Relaxed point defects in ScCuSe2 (P63mc)

Each is one defect in a periodic cell, named by the atoms that it adds and removes. Nearby atoms may have rearranged, and its site needn't be the most stable one. Unless it was free, the lattice is the bulk crystal's, which may come from another functional.

One interstitial H atom (Cu14HSc14Se28, charge +1), loosely relaxed in r2SCAN:
57
Lattice="-7.8307 -6.7816 0 -9.7884 3.3908 0 0 0 -12.6158" pbc="T T T"
Sc -11.732 -4.484 -12.607
Sc -13.707 -1.151 -12.603
Sc -9.798 -1.111 -12.605
Sc -5.864 -1.125 -12.606
Se -13.754 -3.394 -11.184
Se -9.784 -3.355 -11.178
Se -5.864 -3.361 -11.183
Se -11.746 0.038 -11.193
Se -7.816 0.025 -11.185
Se -3.857 0.016 -11.191
Se -7.813 -6.651 -11.075
H -1.526 0.071 -11.022
Cu -13.698 -3.376 -8.789
Cu -9.797 -3.388 -8.785
Cu -5.861 -3.374 -8.789
Cu -11.731 0.002 -8.793
Cu -7.819 0.005 -8.79
Cu -3.907 -0.009 -8.791
Cu -17.582 -3.365 -8.662
Se -11.742 -4.519 -7.946
Se -7.821 -4.479 -7.924
Se -13.695 -1.117 -7.947
Se -9.777 -1.119 -7.944
Se -5.864 -1.116 -7.937
Se -1.943 -1.121 -7.94
Se -7.804 2.262 -7.927
Sc -9.784 -5.637 -6.302
Sc -15.653 -2.251 -6.302
Sc -11.744 -2.258 -6.317
Sc -7.83 -2.25 -6.297
Sc -3.911 -2.253 -6.309
Sc -9.783 1.135 -6.304
Sc -5.865 1.141 -6.296
Se -7.825 -6.771 -4.875
Se -13.696 -3.376 -4.869
Se -9.79 -3.377 -4.869
Se -5.866 -3.381 -4.875
Se -11.741 0.005 -4.883
Se -7.824 0.013 -4.872
Se -3.906 0.008 -4.874
Cu -13.716 -3.378 -2.488
Cu -9.797 -3.399 -2.488
Cu -5.923 -3.428 -2.502
Cu -11.75 -0.004 -2.508
Cu -7.821 0.028 -2.499
Cu -3.887 -0.015 -2.5
Cu -0.014 0.005 -2.501
Se -3.949 -2.284 -1.675
Se -7.835 -2.233 -1.652
Se -9.789 -5.649 -1.605
Se -15.682 -2.274 -1.598
Se -11.753 -2.257 -1.625
Se -9.794 1.132 -1.648
Se -5.857 1.128 -1.644
Sc -2.036 -1.228 -0.165
Sc -7.822 -4.395 -0.05
Sc -7.769 2.184 -0.09

One interstitial H atom (Cu14HSc14Se28, charge -1), relaxed in r2SCAN:
57
Lattice="-7.8307 -6.7816 0 -9.7884 3.3908 0 0 0 -12.6158" pbc="T T T"
Sc -9.779 -1.12 -12.583
Sc -7.557 -4.656 -12.49
Sc -13.947 -1.273 -12.493
Sc -7.82 2.541 -12.507
H -15.655 -2.246 -11.993
Se -9.679 -3.421 -11.233
Se -11.821 -0.05 -11.236
Se -3.904 0.013 -11.224
Se -7.839 0.122 -11.222
Se -13.509 -3.49 -11.116
Se -5.866 -3.157 -11.112
Se -0.179 -0.109 -11.125
Cu -9.803 -3.396 -8.868
Cu -11.73 -0.005 -8.872
Cu -7.818 0.006 -8.858
Cu -3.918 -0.008 -8.851
Cu -13.696 -3.383 -8.75
Cu -0.032 -0.015 -8.757
Cu -5.876 -3.379 -8.749
Se -9.779 -1.129 -7.979
Se -11.73 -4.531 -7.946
Se -7.839 -4.519 -7.948
Se -13.691 -1.115 -7.944
Se -5.87 -1.107 -7.936
Se -1.986 -1.147 -7.937
Se -7.831 2.265 -7.945
Sc -9.799 -5.652 -6.312
Sc -15.662 -2.258 -6.311
Sc -11.737 -2.26 -6.332
Sc -7.84 -2.257 -6.329
Sc -3.918 -2.258 -6.3
Sc -9.793 1.115 -6.332
Sc -5.879 1.131 -6.307
Se -13.682 -3.389 -4.891
Se -9.788 -3.384 -4.876
Se -5.885 -3.371 -4.894
Se -11.742 -0.001 -4.874
Se -7.836 -0.002 -4.874
Se -3.915 0.004 -4.872
Se -9.802 3.373 -4.905
Cu -13.633 -3.393 -2.483
Cu -9.862 -3.4 -2.481
Cu -5.917 -3.343 -2.48
Cu -7.8 -0.077 -2.475
Cu -11.713 0.044 -2.476
Cu -3.912 -0.012 -2.464
Cu -9.851 3.307 -2.511
Se -15.68 -2.28 -1.928
Se -9.755 -5.669 -1.631
Se -7.863 -2.306 -1.583
Se -3.952 -2.295 -1.635
Se -11.762 -2.228 -1.583
Se -9.75 1.114 -1.594
Se -5.888 1.156 -1.635
Sc -11.634 -4.536 -0.052
Sc -2.022 -1.201 -0.063
Sc -5.896 -1.029 -0.06
